Relaxed point defects in Ag2InBS4 (I-4)

Each is one defect in a periodic cell, named by the atoms that it adds and removes. Nearby atoms may have rearranged, and its site needn't be the most stable one. Unless it was free, the lattice is the bulk crystal's, which may come from another functional.

One S vacancy (Ag12B6In6S23, charge +2), loosely relaxed in r2SCAN:
47
Lattice="-8.4901 2.83 -5.0508 -2.83 8.4901 5.0508 2.83 8.4901 -5.0508" pbc="T T T"
Ag -5.739 8.412 -7.61
B -2.845 11.277 -7.613
S -3.849 9.96 -6.578
S -7.323 12.407 -6.533
S -7.336 6.804 -6.43
In -5.898 10.71 -5.53
Ag -2.671 8.286 -5.03
Ag -8.427 8.609 -4.991
In -5.757 5.624 -4.936
S -1.095 9.592 -3.657
S -6.789 15.239 -3.676
S 1.12 7.312 -3.629
S -4.553 7.371 -3.64
S -6.867 3.96 -3.496
S -6.78 9.769 -3.469
B -0.017 8.462 -2.557
Ag -8.552 5.756 -2.505
B -5.633 8.518 -2.526
Ag -8.594 11.395 -2.467
B -0.017 14.154 -2.531
Ag -2.946 5.665 -2.422
Ag -2.566 11.105 -2.243
B -5.967 14.525 -2.211
S -4.39 15.228 -1.661
S -1.179 7.349 -1.459
S -6.797 7.384 -1.454
S -1.196 13.028 -1.457
S -1.111 1.7 -1.416
S -4.546 3.852 -1.397
S -10.172 9.594 -1.435
S -4.466 9.65 -1.434
S -6.812 13.116 -1.394
Ag -5.263 5.853 -0.278
Ag -0.069 11.251 -0.081
In -2.782 2.824 0.006
In -8.47 8.52 0
In -2.805 8.494 0.041
Ag -11.287 11.297 0.008
Ag -5.551 11.396 -0.021
In -2.87 14.105 0.04
S -7.353 10.25 1.344
S -1.718 4.553 1.427
S -3.985 6.874 1.527
S -1.708 10.211 1.474
S -3.991 12.516 1.551
Ag -5.647 8.706 2.438
B -2.833 11.343 2.565

One S vacancy (Ag12B6In6S23, charge -2), loosely relaxed in r2SCAN:
47
Lattice="-8.4901 2.83 -5.0508 -2.83 8.4901 5.0508 2.83 8.4901 -5.0508" pbc="T T T"
Ag -5.632 11.298 -10.075
B -2.922 11.127 -7.571
Ag -5.923 8.48 -7.374
Ag -5.786 14.068 -7.301
S -3.987 9.908 -6.559
S -7.369 6.67 -6.403
S -7.319 12.267 -6.292
In -5.583 5.075 -5.248
Ag -8.364 8.52 -4.978
In -0.042 11.254 -5.008
Ag -3.293 13.701 -5.043
Ag -8.451 14.107 -5.003
In -5.152 11.512 -4.91
Ag -2.935 8.579 -4.668
S -4.74 7.211 -3.657
S 1.075 7.346 -3.586
S -6.702 15.375 -3.581
S -6.721 9.723 -3.543
S -6.922 3.881 -3.393
S -1.138 9.713 -3.385
Ag -3.083 11.778 -2.935
Ag -2.967 5.641 -2.735
B -0.087 14.098 -2.591
B -5.698 8.46 -2.499
B -0.027 8.454 -2.409
B -5.439 14.682 -2.413
Ag -8.007 11.667 -2.26
S -5.394 12.942 -2.211
S -10.267 9.65 -1.593
S -1.184 1.682 -1.462
S -4.522 3.8 -1.483
S -1.235 12.97 -1.474
S -6.872 7.316 -1.373
S -1.214 7.267 -1.432
S -4.585 9.628 -1.41
S -4.344 15.727 -1.372
In -8.591 8.575 -0.125
In -2.888 8.479 -0.022
Ag -6.078 11.758 -0.024
In -2.887 14.192 -0.03
S -4.072 6.633 1.262
S -7.383 10.143 1.347
S -3.982 12.466 1.394
S -1.716 4.461 1.459
S -1.712 10.116 1.507
Ag -5.464 8.58 2.27
B -2.838 11.326 2.536

One S vacancy (Ag12B6In6S23, charge +1, atomic moments summing to 0.7 μB), loosely relaxed in r2SCAN:
47
Lattice="-8.4901 2.83 -5.0508 -2.83 8.4901 5.0508 2.83 8.4901 -5.0508" pbc="T T T"
Ag -5.741 8.39 -7.704
Ag -5.74 14.197 -7.512
S -3.767 10.056 -6.611
S -7.308 12.376 -6.528
S -7.394 6.807 -6.434
In -6.078 10.338 -5.66
Ag -2.712 8.342 -5.096
Ag -8.396 2.858 -5.02
In -5.781 5.689 -4.936
Ag -8.402 8.632 -4.872
S 1.102 7.353 -3.694
S -1.124 9.595 -3.666
S -6.82 15.253 -3.686
S -4.592 7.447 -3.64
S -6.808 3.993 -3.496
S -6.797 9.84 -3.271
B -5.597 2.789 -2.593
B -0.008 8.499 -2.566
Ag -2.927 5.795 -2.477
B -0.031 14.125 -2.5
B -5.698 8.523 -2.45
Ag -8.635 11.402 -2.378
Ag -2.57 11.034 -2.193
B -5.987 14.56 -2.217
S -4.392 15.248 -1.684
S -4.408 3.892 -1.505
S -1.148 7.346 -1.456
S -1.239 13.006 -1.457
S -1.132 1.669 -1.427
S -6.785 7.306 -1.391
S -10.206 9.553 -1.384
S -4.462 9.599 -1.355
S -6.829 13.172 -1.38
Ag -5.177 5.808 -0.292
Ag -0.086 11.206 -0.126
Ag -5.499 11.475 -0.101
In -2.787 2.815 0.011
In -8.447 8.504 -0.002
In -2.888 14.118 0.028
In -2.772 8.459 0.07
S -7.302 10.295 1.239
S -1.721 4.53 1.459
S -1.691 10.202 1.498
S -3.985 12.514 1.545
S -3.983 6.854 1.553
Ag -5.675 8.726 2.385
B -2.847 11.323 2.574

One S vacancy (Ag12B6In6S23, charge -1, atomic moments summing to 0.7 μB), loosely relaxed in r2SCAN:
47
Lattice="-8.4901 2.83 -5.0508 -2.83 8.4901 5.0508 2.83 8.4901 -5.0508" pbc="T T T"
B -2.895 11.189 -7.566
Ag -5.904 8.535 -7.397
Ag -5.771 14.131 -7.314
S -3.95 9.939 -6.576
S -7.322 6.677 -6.427
S -7.295 12.28 -6.325
In -5.566 5.239 -5.111
Ag -8.344 8.505 -4.988
In -0.029 11.25 -5.006
Ag -8.449 14.104 -5.034
Ag -8.447 19.793 -5.024
In -5.21 11.449 -4.909
Ag -3.268 13.642 -4.925
Ag -2.886 8.564 -4.746
S -4.666 7.235 -3.611
S 1.077 7.351 -3.609
S -6.715 15.393 -3.612
S -6.733 9.702 -3.518
S -6.915 3.915 -3.405
S -1.137 9.692 -3.4
Ag -3.148 11.652 -2.842
Ag -2.914 5.591 -2.725
B -0.091 14.09 -2.584
B -5.678 8.475 -2.464
B -5.508 14.625 -2.465
B -0.021 8.441 -2.413
Ag -8.118 11.788 -2.342
S -5.556 12.843 -2.31
S -10.275 9.639 -1.578
S -1.246 12.946 -1.492
S -1.175 1.686 -1.448
S -4.533 3.845 -1.444
S -1.201 7.257 -1.429
S -4.562 9.63 -1.373
S -4.383 15.623 -1.43
S -6.817 7.302 -1.339
In -8.545 8.602 -0.15
Ag -6.196 11.875 -0.075
In -2.875 8.434 -0.007
In -2.861 14.161 -0.013
S -4.094 6.637 1.301
S -7.368 10.195 1.348
S -1.715 4.474 1.444
S -3.961 12.413 1.381
S -1.685 10.087 1.505
Ag -5.506 8.601 2.301
B -2.815 11.295 2.545

One Ag vacancy (Ag11B6In6S24, charge -1), loosely relaxed in r2SCAN:
47
Lattice="-8.4901 2.83 -5.0508 -2.83 8.4901 5.0508 2.83 8.4901 -5.0508" pbc="T T T"
Ag -5.627 11.376 -10.005
Ag -5.66 8.462 -7.587
S -7.322 12.482 -6.607
S -7.332 6.792 -6.47
S -3.982 10.166 -6.538
In -5.666 11.377 -5.162
Ag -2.811 8.502 -5.076
In -5.685 5.638 -4.993
Ag -8.523 8.484 -4.979
S -6.731 9.677 -3.655
S 1.109 7.31 -3.596
S -4.499 7.351 -3.617
S -1.122 9.62 -3.615
S -4.53 13.002 -3.636
S -6.772 15.31 -3.647
S -6.778 4.008 -3.498
B -5.643 2.806 -2.556
B -5.67 14.143 -2.564
Ag -2.881 5.627 -2.475
B -5.649 8.498 -2.542
B -0.005 8.477 -2.507
Ag -8.48 11.264 -2.53
Ag -2.804 11.334 -2.545
S -6.843 7.346 -1.601
S -4.486 9.646 -1.471
S -6.847 13.036 -1.479
S -1.176 13.037 -1.451
S -4.512 15.262 -1.466
S -1.151 1.704 -1.421
S -4.483 3.902 -1.401
S -1.176 7.34 -1.448
S -10.203 9.652 -1.419
Ag -5.689 5.727 -0.079
In -8.449 8.458 -0.104
In -2.83 8.505 -0.007
Ag 0.025 11.282 -0.043
Ag -5.673 11.353 -0.015
In -2.851 14.139 -0.001
In -2.758 2.868 0.089
S -3.968 6.821 1.439
S -7.344 10.131 1.428
S -1.691 10.171 1.464
S -3.958 12.462 1.471
S -1.655 4.494 1.581
B -2.831 5.665 2.508
Ag -5.65 8.499 2.521
B -2.825 11.313 2.549

One B vacancy (Ag12B5In6S24, charge -3), loosely relaxed in r2SCAN:
47
Lattice="-8.4901 2.83 -5.0508 -2.83 8.4901 5.0508 2.83 8.4901 -5.0508" pbc="T T T"
Ag -5.654 8.306 -7.814
B -2.833 11.265 -7.574
Ag -5.758 14.145 -7.319
S -7.367 6.797 -6.476
S -3.931 10.077 -6.541
S -7.347 12.394 -6.301
In -5.72 5.512 -5.058
Ag -2.792 8.395 -4.973
Ag 2.812 8.516 -5.039
In -5.478 11.256 -5.015
Ag -2.982 14.076 -5.042
Ag -8.493 14.351 -5.024
In -5.786 17.052 -5.049
S -6.724 15.378 -3.691
S -4.603 7.275 -3.607
S -6.772 9.598 -3.629
S -0.997 9.612 -3.577
S -6.879 3.98 -3.462
S 1.241 7.327 -3.45
S -4.437 12.787 -3.547
Ag -2.784 11.143 -2.854
Ag -2.81 5.675 -2.667
B -5.697 8.448 -2.523
B 0.081 8.481 -2.427
Ag -8.412 11.279 -2.312
Ag -2.802 17.042 -2.297
S -10.213 9.714 -1.559
S -1.151 1.749 -1.479
S -4.488 3.959 -1.484
S -1.186 13.072 -1.534
S -6.876 7.395 -1.415
S -1.186 7.38 -1.449
S -4.549 9.597 -1.442
S -6.981 13.043 -1.444
S -4.355 15.381 -1.419
Ag -5.688 11.46 -0.073
In -2.836 2.86 -0.014
Ag -0.026 5.689 0.003
In -2.855 8.547 0.005
In -2.774 14.314 -0.042
S -3.974 6.789 1.333
S -7.353 10.211 1.405
S -1.706 10.219 1.419
S -3.904 12.533 1.382
S -1.69 4.501 1.466
B -2.868 5.69 2.464
B -2.824 11.371 2.48

One B vacancy (Ag12B5In6S24, charge -2, atomic moments summing to 0.8 μB), loosely relaxed in r2SCAN:
47
Lattice="-8.4901 2.83 -5.0508 -2.83 8.4901 5.0508 2.83 8.4901 -5.0508" pbc="T T T"
Ag -5.607 8.365 -7.765
B -2.836 11.262 -7.58
Ag -5.729 14.162 -7.331
S -7.35 6.796 -6.494
S -3.936 10.087 -6.516
S -7.359 12.425 -6.32
Ag -2.958 14.021 -5.062
In -5.765 17.009 -5.052
In -5.715 5.52 -5.05
Ag -2.759 8.414 -4.981
In -5.535 11.277 -5.011
Ag -8.475 14.39 -5.019
S -4.597 7.301 -3.627
S -6.796 9.619 -3.603
S -1.015 9.632 -3.568
S -6.725 15.357 -3.637
S -6.877 3.97 -3.467
S 1.236 7.34 -3.451
S -4.466 12.842 -3.545
Ag -2.785 11.225 -2.809
Ag -2.823 5.674 -2.689
B -5.687 8.469 -2.53
B 0.067 8.489 -2.429
Ag -8.509 11.295 -2.307
Ag -2.813 17.009 -2.33
S -1.142 1.731 -1.493
S -4.479 3.943 -1.494
S -1.187 7.371 -1.458
S -4.523 9.629 -1.473
S -10.231 9.662 -1.528
S -1.202 13.046 -1.544
S -6.829 7.392 -1.4
S -6.988 12.997 -1.449
S -4.368 15.359 -1.405
Ag -5.698 11.439 -0.064
Ag -0.013 0.028 0.005
In -2.81 2.849 -0.026
Ag -0.009 5.686 -0.014
In -2.849 8.535 -0.008
In -2.776 14.302 -0.013
S -3.984 6.789 1.34
S -7.361 10.187 1.41
S -1.691 10.212 1.411
S -3.909 12.513 1.381
S -1.685 4.5 1.453
B -2.873 5.671 2.452
B -2.815 11.36 2.478

One In vacancy (Ag12B6In5S24, charge -3), loosely relaxed in r2SCAN:
47
Lattice="-8.4901 2.83 -5.0508 -2.83 8.4901 5.0508 2.83 8.4901 -5.0508" pbc="T T T"
Ag -5.674 11.312 -10.052
B -2.824 11.279 -7.573
Ag -5.523 8.729 -7.354
Ag -5.73 13.897 -7.3
S -7.373 6.859 -6.506
S -4.023 10.49 -6.404
S -7.323 12.21 -6.384
Ag -3.034 8.624 -5.167
Ag -8.321 14.087 -5.157
In -5.679 5.7 -5.094
In -0.022 11.335 -5.021
Ag -8.445 8.69 -4.896
Ag -2.898 13.988 -4.92
S -6.733 3.993 -3.65
S -6.513 9.64 -3.727
S -4.784 12.987 -3.715
S -4.502 7.26 -3.572
S 1.077 7.333 -3.602
S -1.192 9.662 -3.613
S -6.845 15.399 -3.544
Ag -3.078 11.401 -2.781
Ag -8.23 11.142 -2.722
B -5.711 8.433 -2.565
B -5.639 14.171 -2.57
Ag -2.767 5.62 -2.539
B -0.031 8.556 -2.497
B 0.012 14.129 -2.525
Ag -2.839 16.941 -2.511
S -1.163 1.718 -1.451
S -4.429 3.989 -1.494
S -6.835 7.277 -1.455
S -1.228 7.352 -1.477
S -10.153 9.644 -1.472
S -1.151 12.989 -1.476
S -6.863 13.071 -1.481
S -4.517 9.56 -1.424
S -4.545 15.311 -1.399
Ag -5.698 11.348 -0.085
In -8.485 8.453 -0.03
In -2.817 8.523 0.014
In -2.807 14.173 -0.048
S -3.945 6.785 1.434
S -7.336 10.141 1.423
S -3.921 12.44 1.377
S -1.659 4.498 1.478
S -1.647 10.165 1.492
B -2.804 11.326 2.513

One In vacancy (Ag12B6In5S24, charge -2, atomic moments summing to 0.8 μB), loosely relaxed in r2SCAN:
47
Lattice="-8.4901 2.83 -5.0508 -2.83 8.4901 5.0508 2.83 8.4901 -5.0508" pbc="T T T"
Ag -5.664 11.304 -10.088
B -2.828 11.267 -7.607
Ag -5.569 8.695 -7.343
Ag -5.748 13.937 -7.304
S -7.353 6.858 -6.502
S -4.016 10.438 -6.437
S -7.323 12.228 -6.378
Ag -3.001 8.633 -5.153
Ag -8.329 14.114 -5.173
In -5.673 5.683 -5.075
In -0.009 11.327 -5.033
Ag -8.44 8.668 -4.926
Ag -2.921 13.987 -4.92
S -6.552 9.632 -3.693
S -4.781 12.986 -3.693
S -6.764 3.992 -3.639
S -4.498 7.278 -3.567
S 1.104 7.348 -3.587
S -1.178 9.661 -3.61
S -6.834 15.383 -3.537
Ag -3.059 11.384 -2.812
Ag -8.271 11.178 -2.728
Ag -2.798 5.623 -2.526
B -5.706 8.44 -2.545
B -0.024 8.556 -2.488
B -5.636 14.169 -2.537
Ag -2.837 16.939 -2.524
S -1.153 1.717 -1.462
S -4.471 3.965 -1.488
S -1.221 7.352 -1.478
S -10.15 9.635 -1.492
S -1.165 12.988 -1.494
S -6.851 13.052 -1.47
S -6.821 7.279 -1.44
S -4.505 9.583 -1.434
S -4.535 15.315 -1.39
Ag -5.666 11.351 -0.067
In -8.487 8.454 -0.031
In -2.814 8.53 0.018
In -2.8 14.175 -0.028
S -3.949 6.783 1.42
S -7.33 10.144 1.408
S -3.929 12.462 1.411
S -1.655 4.493 1.469
S -1.643 10.184 1.48
B -2.821 5.634 2.507
B -2.799 11.333 2.518

One interstitial S atom (Ag12B6In6S25, charge -2), loosely relaxed in r2SCAN:
49
Lattice="-8.4901 2.83 -5.0508 -2.83 8.4901 5.0508 2.83 8.4901 -5.0508" pbc="T T T"
Ag -5.618 11.289 -9.605
Ag -5.719 8.307 -7.66
S -4.031 10.154 -6.628
S -7.378 12.453 -6.58
S -7.183 6.659 -6.289
Ag -2.798 8.397 -5.203
In -5.669 11.336 -5.174
In -5.168 5.787 -5.004
S -2.785 5.578 -4.276
S -4.494 13.046 -3.855
S -6.817 15.361 -3.929
S -1.145 9.582 -3.653
S -6.854 9.739 -3.712
S -6.556 4.092 -3.581
S 0.971 7.181 -3.574
S -4.544 7.668 -3.406
B -5.69 14.21 -2.852
Ag -8.663 10.878 -2.577
Ag -2.874 11.276 -2.561
B -5.6 2.833 -2.489
Ag -8.346 5.585 -2.516
B -0.064 8.429 -2.531
B -5.739 8.729 -2.523
B -0.107 14.146 -2.488
S -7.008 13.107 -2.038
S -4.455 15.425 -1.953
Ag -2.339 4.921 -1.928
S -6.902 7.572 -1.495
S -1.379 13.087 -1.481
S -1.246 7.413 -1.399
S -0.931 1.518 -1.258
S -10.388 9.634 -1.296
S -4.644 9.874 -1.332
S -4.542 3.836 -1.188
Ag -5.664 5.883 -0.176
Ag -5.944 11.694 -0.207
Ag -0.136 5.568 -0.068
Ag -0.2 11.351 -0.127
In -2.89 8.644 -0.031
In -8.487 8.683 -0.003
In -3.277 14.157 -0.042
In -2.668 2.742 0.064
S -3.927 6.823 1.363
S -7.263 10.267 1.457
S -1.707 4.481 1.619
S -1.473 9.951 1.56
S -3.611 12.06 1.555
Ag -5.457 8.679 2.437
B -2.534 11.097 2.688

One interstitial S atom (Ag12B6In6S25, charge -1, atomic moments summing to 0.8 μB), loosely relaxed in r2SCAN:
49
Lattice="-8.4901 2.83 -5.0508 -2.83 8.4901 5.0508 2.83 8.4901 -5.0508" pbc="T T T"
Ag -5.629 11.348 -9.717
Ag -5.706 8.33 -7.583
S -7.364 12.471 -6.591
S -3.97 10.145 -6.547
S -7.217 6.651 -6.311
Ag -2.913 8.205 -5.225
In -5.685 11.318 -5.173
In -5.251 5.716 -4.967
In 0.081 11.22 -4.954
S -2.589 5.83 -4.293
S -6.86 15.322 -3.864
S -4.525 13.015 -3.821
S -1.183 9.53 -3.669
S -6.878 9.729 -3.696
S -6.592 4.048 -3.556
S 1.05 7.218 -3.552
S -4.606 7.575 -3.367
B -5.702 14.184 -2.815
Ag -8.657 10.979 -2.588
Ag -2.878 11.248 -2.573
B -5.579 2.82 -2.478
Ag -8.352 5.605 -2.509
B -0.048 8.444 -2.536
B -5.79 8.699 -2.512
B -0.083 14.144 -2.519
Ag -2.295 5.041 -1.978
S -4.446 15.432 -1.971
S -6.951 13.06 -1.892
S -6.941 7.553 -1.466
S -1.337 13.054 -1.523
S -1.188 7.426 -1.357
S -4.655 9.839 -1.357
S -1.023 1.578 -1.303
S -4.485 3.897 -1.266
S -10.368 9.639 -1.336
Ag -5.712 5.833 -0.166
Ag -0.102 5.553 -0.059
In -2.909 8.62 -0.053
Ag -0.189 11.327 -0.125
Ag -5.819 11.71 -0.053
In -3.083 14.219 -0.093
In -8.54 8.647 0.025
S -3.937 6.802 1.338
S -7.275 10.247 1.448
S -1.545 9.99 1.539
S -3.63 12.148 1.478
S -1.71 4.475 1.572
Ag -5.435 8.655 2.359
B -2.616 11.13 2.662

One interstitial Ag atom (Ag13B6In6S24, charge +1), loosely relaxed in r2SCAN:
49
Lattice="-8.4901 2.83 -5.0508 -2.83 8.4901 5.0508 2.83 8.4901 -5.0508" pbc="T T T"
Ag -4.389 8.466 -7.478
Ag -7.086 8.52 -7.288
S -7.414 12.521 -6.536
S -3.857 10.421 -6.321
S -7.616 6.529 -6.2
Ag -8.431 2.941 -5.067
In -5.569 5.634 -5.092
In -5.776 11.391 -5.085
Ag -2.781 8.432 -5.034
S -6.71 15.125 -3.822
S 1.036 7.497 -3.728
S -6.783 9.625 -3.671
S -6.737 3.999 -3.619
S -4.522 7.336 -3.638
S -1.193 9.741 -3.635
S -4.498 12.921 -3.62
Ag -8.485 5.597 -2.577
Ag -2.743 5.674 -2.604
B -5.668 8.47 -2.574
B -0.085 8.594 -2.586
Ag -8.552 11.164 -2.556
B -5.649 14.049 -2.605
Ag -2.949 16.836 -2.602
B -5.595 2.915 -2.536
Ag -2.888 11.281 -2.488
B -0.052 14.118 -2.537
S -6.873 12.965 -1.574
S -1.344 1.553 -1.531
S -4.429 4.08 -1.525
S -6.841 7.344 -1.542
S -1.233 7.447 -1.523
S -4.568 9.611 -1.458
S -1.218 13.004 -1.472
S -4.573 15.21 -1.478
S -10.256 9.6 -1.421
In -2.848 2.872 -0.057
In -8.455 8.537 -0.108
Ag -5.72 5.67 -0.044
In -2.916 8.494 -0.001
Ag -0.206 11.301 0.026
Ag -5.719 11.362 -0.033
In -2.868 14.118 -0.044
Ag -0.227 5.889 0.117
S -3.987 6.766 1.414
S -7.368 10.171 1.45
S -3.961 12.407 1.429
S -1.725 4.475 1.485
S -1.753 10.092 1.524
B -2.953 11.178 2.56

One interstitial B atom (Ag12B7In6S24, charge +3), loosely relaxed in r2SCAN:
49
Lattice="-8.4901 2.83 -5.0508 -2.83 8.4901 5.0508 2.83 8.4901 -5.0508" pbc="T T T"
Ag -5.627 8.592 -7.606
Ag -5.528 13.959 -7.518
S -7.341 6.776 -6.559
S -3.908 10.203 -6.537
S -7.276 12.363 -6.521
In -5.682 5.698 -5.054
In -5.567 11.293 -5.067
Ag -2.752 8.627 -4.985
Ag -8.087 14.001 -5.013
Ag -8.446 19.702 -4.981
In -0.085 11.285 -4.939
S -6.701 3.925 -3.667
S -4.512 7.375 -3.692
S -6.768 9.568 -3.735
S -4.524 13.123 -3.706
S 1.112 7.347 -3.571
S -6.78 15.466 -3.649
S -1.195 9.697 -3.408
B -5.585 2.805 -2.572
B -5.696 8.429 -2.625
B -5.659 14.266 -2.643
B -0.026 8.486 -2.513
Ag -8.055 11.269 -2.423
Ag -3.036 5.836 -2.324
Ag -3.375 11.46 -2.21
S -9.994 9.775 -1.558
S -4.551 15.473 -1.594
S -4.399 3.93 -1.491
S -6.806 7.277 -1.543
S -6.816 13.195 -1.53
S -1.112 7.255 -1.431
S -4.659 9.544 -1.417
S -1.155 1.663 -1.286
S -1.607 12.652 -0.922
In -2.923 8.345 -0.189
Ag -5.527 5.675 -0.085
In -8.354 8.522 -0.097
Ag -5.878 11.418 -0.146
Ag -0.04 5.474 0.031
In -3.074 14.498 0.021
B -2.483 11.704 0.324
S -1.873 10.233 1.291
S -3.91 12.332 1.329
S -7.27 10.144 1.432
S -3.853 6.757 1.482
S -1.662 4.402 1.619
B -2.331 5.98 2.165
Ag -5.555 8.575 2.558
B -2.901 11.25 2.724

One interstitial In atom (Ag12B6In7S24, charge +3), loosely relaxed in r2SCAN:
49
Lattice="-8.4901 2.83 -5.0508 -2.83 8.4901 5.0508 2.83 8.4901 -5.0508" pbc="T T T"
Ag -5.712 8.54 -7.564
B -2.948 11.42 -7.584
Ag -5.759 14.136 -7.415
S -4.014 10.224 -6.541
S -7.326 6.874 -6.427
S -7.362 12.454 -6.388
Ag -3.007 13.941 -5.11
In -5.795 16.916 -5.092
In -5.685 5.74 -4.956
In -5.653 11.309 -5.003
In -0.085 11.361 -4.997
Ag -8.423 8.567 -4.904
Ag -2.934 8.68 -4.943
S 1.251 7.473 -3.631
S -6.861 15.326 -3.572
S -6.911 4.118 -3.535
S -4.547 7.414 -3.499
S -1.116 9.646 -3.547
S -6.765 9.706 -3.432
S -4.574 12.967 -3.446
Ag -2.847 15.577 -2.792
Ag -2.89 5.752 -2.48
B 0.079 8.509 -2.519
B -5.775 14.181 -2.485
B -5.753 8.439 -2.436
Ag -8.527 11.338 -2.412
Ag -2.798 11.17 -2.344
S -1.153 1.799 -1.541
S -4.499 3.968 -1.514
S -1.029 7.288 -1.523
S -10.208 9.622 -1.488
S -1.25 13.113 -1.55
S -6.88 7.317 -1.377
S -6.899 13.071 -1.399
S -4.681 15.348 -1.332
S -4.539 9.456 -1.107
Ag -5.006 11.786 -0.501
Ag -11.249 11.444 -0.115
Ag -0.041 11.486 -0.112
In -2.419 8.557 -0.017
In -2.766 14.314 0.056
S -3.687 6.677 1.116
S -7.652 10.489 1.078
S -1.634 4.445 1.476
In -5.347 9.67 1.489
S -1.581 10.299 1.501
S -3.895 12.628 1.514
B -2.774 5.624 2.467
B -2.743 11.445 2.528

One interstitial In atom (Ag12B6In7S24, charge +1), relaxed in r2SCAN:
49
Lattice="-8.4901 2.83 -5.0508 -2.83 8.4901 5.0508 2.83 8.4901 -5.0508" pbc="T T T"
Ag -5.669 11.323 -10.039
Ag -5.737 8.285 -7.565
B -2.913 11.146 -7.505
S -4.101 10.023 -6.524
S -7.21 12.483 -6.511
S -7.296 6.601 -6.432
Ag -2.555 8.599 -5.22
In -5.545 5.498 -5.022
Ag -8.366 8.306 -5.019
In 0.127 11.211 -4.96
In -5.649 11.277 -5.027
Ag -8.458 14.109 -5.038
In -5.654 16.889 -5.031
S -4.814 7.675 -3.918
S -4.464 12.959 -3.654
S -6.749 15.226 -3.582
S -6.764 3.881 -3.543
S 1.178 7.271 -3.531
S -1.05 9.597 -3.504
S -6.95 9.781 -3.538
In -3.292 4.673 -3.223
Ag -2.789 7.252 -2.729
B -5.792 8.604 -2.578
B -5.645 14.022 -2.566
Ag -8.398 5.667 -2.549
Ag -2.838 11.294 -2.528
B -0.006 14.061 -2.49
B 0.123 8.479 -2.446
Ag -8.708 11.148 -2.425
Ag -2.866 16.79 -2.421
S -6.853 12.881 -1.618
S -1.164 1.576 -1.483
S -6.808 7.379 -1.492
S -4.5 9.606 -1.483
S -1.163 12.922 -1.457
S -4.519 15.111 -1.376
S -10.244 9.498 -1.314
S -4.647 3.689 -1.183
S -0.956 7.398 -1.247
Ag -5.629 5.738 -0.052
Ag -5.851 11.141 -0.118
In -2.746 14.109 0.03
In -2.862 8.464 0.074
S -3.743 12.192 1.324
S -1.673 4.481 1.472
S -3.951 6.75 1.488
S -7.364 10.036 1.549
S -1.594 10.036 1.482
B -2.726 11.14 2.555

One interstitial In atom (Ag12B6In7S24, charge +2, atomic moments summing to 0.7 μB), relaxed in r2SCAN:
49
Lattice="-8.4901 2.83 -5.0508 -2.83 8.4901 5.0508 2.83 8.4901 -5.0508" pbc="T T T"
Ag -5.619 8.597 -7.615
Ag -5.583 14.17 -7.373
S -7.268 6.946 -6.507
S -3.994 10.279 -6.53
S -7.345 12.509 -6.456
Ag -3.171 13.95 -5.248
In -5.692 11.337 -5.051
In -5.75 16.967 -5.071
In -5.688 5.774 -5.008
Ag -8.515 8.528 -4.991
Ag -2.885 8.661 -5.026
In -0.068 11.456 -4.936
S -6.867 4.13 -3.568
S -4.519 7.416 -3.567
S 1.187 7.436 -3.618
S -6.787 9.685 -3.574
S -1.111 9.667 -3.603
S -6.825 15.318 -3.593
S -4.592 12.961 -3.488
Ag -2.859 15.359 -2.843
B -5.741 2.97 -2.533
Ag -2.835 5.804 -2.477
B 0.047 8.545 -2.528
B -5.654 8.56 -2.517
Ag -8.529 11.3 -2.521
Ag -2.769 11.302 -2.476
B -5.774 14.138 -2.485
S -4.48 4.026 -1.5
S -1.081 7.4 -1.464
S -10.186 9.646 -1.476
S -6.952 13.037 -1.455
S -1.173 13.074 -1.498
S -6.784 7.477 -1.374
S -4.478 9.691 -1.428
S -1.055 1.924 -1.298
S -4.673 15.249 -1.31
In -2.694 8.598 -0.064
Ag -5.517 11.562 -0.09
Ag -11.258 11.365 -0.031
Ag -0.06 11.382 -0.002
In -2.772 14.223 0.063
S -3.638 6.517 1.065
S -7.58 10.431 1.228
S -1.693 10.241 1.515
S -3.935 12.587 1.52
S -1.54 4.406 1.572
In -5.277 9.461 1.823
B -2.709 5.603 2.49
B -2.757 11.47 2.569

S in place of one Ag atom (Ag11B6In6S25, charge +1), loosely relaxed in r2SCAN:
48
Lattice="-8.4901 2.83 -5.0508 -2.83 8.4901 5.0508 2.83 8.4901 -5.0508" pbc="T T T"
S -6.396 13.971 -7.7
Ag -5.693 8.408 -7.571
S -4.021 10.193 -6.61
S -7.483 12.594 -6.566
S -7.345 6.787 -6.428
Ag -2.898 8.511 -5.177
In -0.048 11.111 -5.219
In -5.52 11.392 -5.082
Ag -8.392 2.808 -4.985
In -5.613 5.68 -5.001
Ag -8.547 8.378 -4.883
Ag -8.536 14.304 -4.87
S -6.708 9.69 -3.699
S -6.712 3.975 -3.586
S -4.43 7.366 -3.581
S 1.121 7.372 -3.6
S -1.225 9.615 -3.636
S -4.472 13.067 -3.63
S -6.711 15.353 -3.61
B -5.606 2.81 -2.582
B -5.588 8.538 -2.553
B -0.072 8.486 -2.618
Ag -8.425 11.272 -2.547
Ag -2.844 11.374 -2.506
B -5.638 14.166 -2.537
Ag -2.805 5.685 -2.435
B -0.028 14.149 -2.394
S -6.803 7.396 -1.649
S -1.091 1.605 -1.469
S -6.812 13.051 -1.486
S -4.474 15.289 -1.452
S -4.508 3.935 -1.433
S -10.133 9.591 -1.427
S -4.474 9.677 -1.448
S -1.213 13.038 -1.38
S -1.051 7.415 -1.349
Ag -5.7 5.789 -0.124
In -8.358 8.462 -0.064
In -2.822 8.55 0.009
Ag -5.654 11.403 -0.006
In -2.891 14.164 0.071
S -3.853 6.696 1.374
S -7.28 10.134 1.445
S -1.841 4.334 1.543
S -1.668 10.16 1.502
S -3.961 12.467 1.531
Ag -5.591 8.396 2.476
B -2.809 11.304 2.564
